Relaxed crystal structures

SiC (R-3m), relaxed in r2SCAN:
{"group": "R-3m", "cell": {"a": 3.078, "c": 46.22}, "sites": [["Si", "6c", 0, 0, 0.0257], ["Si", "6c", 0, 0, 0.4138], ["Si", "6c", 0, 0, 0.135], ["C", "6c", 0, 0, 0.3729], ["C", "6c", 0, 0, 0.0942], ["C", "6c", 0, 0, 0.4824]]}

SiC (P-3m1), relaxed in r2SCAN:
{"group": "P-3m1", "cell": {"a": 3.076, "c": 30.549}, "sites": [["Si", "2c", 0, 0, 0.0389], ["Si", "2d", "1/3", "2/3", 0.1218], ["Si", "2c", 0, 0, 0.2044], ["Si", "2d", "1/3", "2/3", 0.287], ["Si", "2c", 0, 0, 0.3696], ["Si", "2d", "1/3", "2/3", 0.4521], ["C", "2d", "1/3", "2/3", 0.0599], ["C", "2c", 0, 0, 0.1425], ["C", "2d", "1/3", "2/3", 0.2251], ["C", "2c", 0, 0, 0.3077], ["C", "2d", "1/3", "2/3", 0.3903], ["C", "2c", 0, 0, 0.4734]]}

SiC (R3m), relaxed in r2SCAN:
{"group": "R3m", "cell": {"a": 3.078, "c": 46.232}, "sites": [["Si", "3a", 0, 0, 0], ["Si", "3a", 0, 0, 0.3881], ["Si", "3a", 0, 0, 0.1093], ["Si", "3a", 0, 0, 0.4972], ["Si", "3a", 0, 0, 0.2184], ["Si", "3a", 0, 0, 0.9485], ["C", "3a", 0, 0, 0.347], ["C", "3a", 0, 0, 0.0683], ["C", "3a", 0, 0, 0.4563], ["C", "3a", 0, 0, 0.1775], ["C", "3a", 0, 0, 0.5657], ["C", "3a", 0, 0, 0.6008]]}

SiC (P-6m2), relaxed in r2SCAN:
{"group": "P-6m2", "cell": {"a": 3.073, "c": 15.458}, "sites": [["Si", "2g", 0, 0, 0.0773], ["Si", "2h", "1/3", "2/3", 0.2411], ["Si", "2g", 0, 0, 0.4042], ["C", "2h", "1/3", "2/3", 0.1187], ["C", "2g", 0, 0, 0.2821], ["C", "2h", "1/3", "2/3", 0.4469]]}

SiC (P63/mmc), relaxed in r2SCAN:
{"group": "P6_3/mmc", "cell": {"a": 3.076, "c": 30.883}, "sites": [["Si", "4e", 0, 0, 0.0385], ["Si", "4f", "1/3", "2/3", 0.1205], ["Si", "4e", 0, 0, 0.202], ["C", "4f", "1/3", "2/3", 0.0592], ["C", "4e", 0, 0, 0.1409], ["C", "4f", "1/3", "2/3", 0.2234]]}
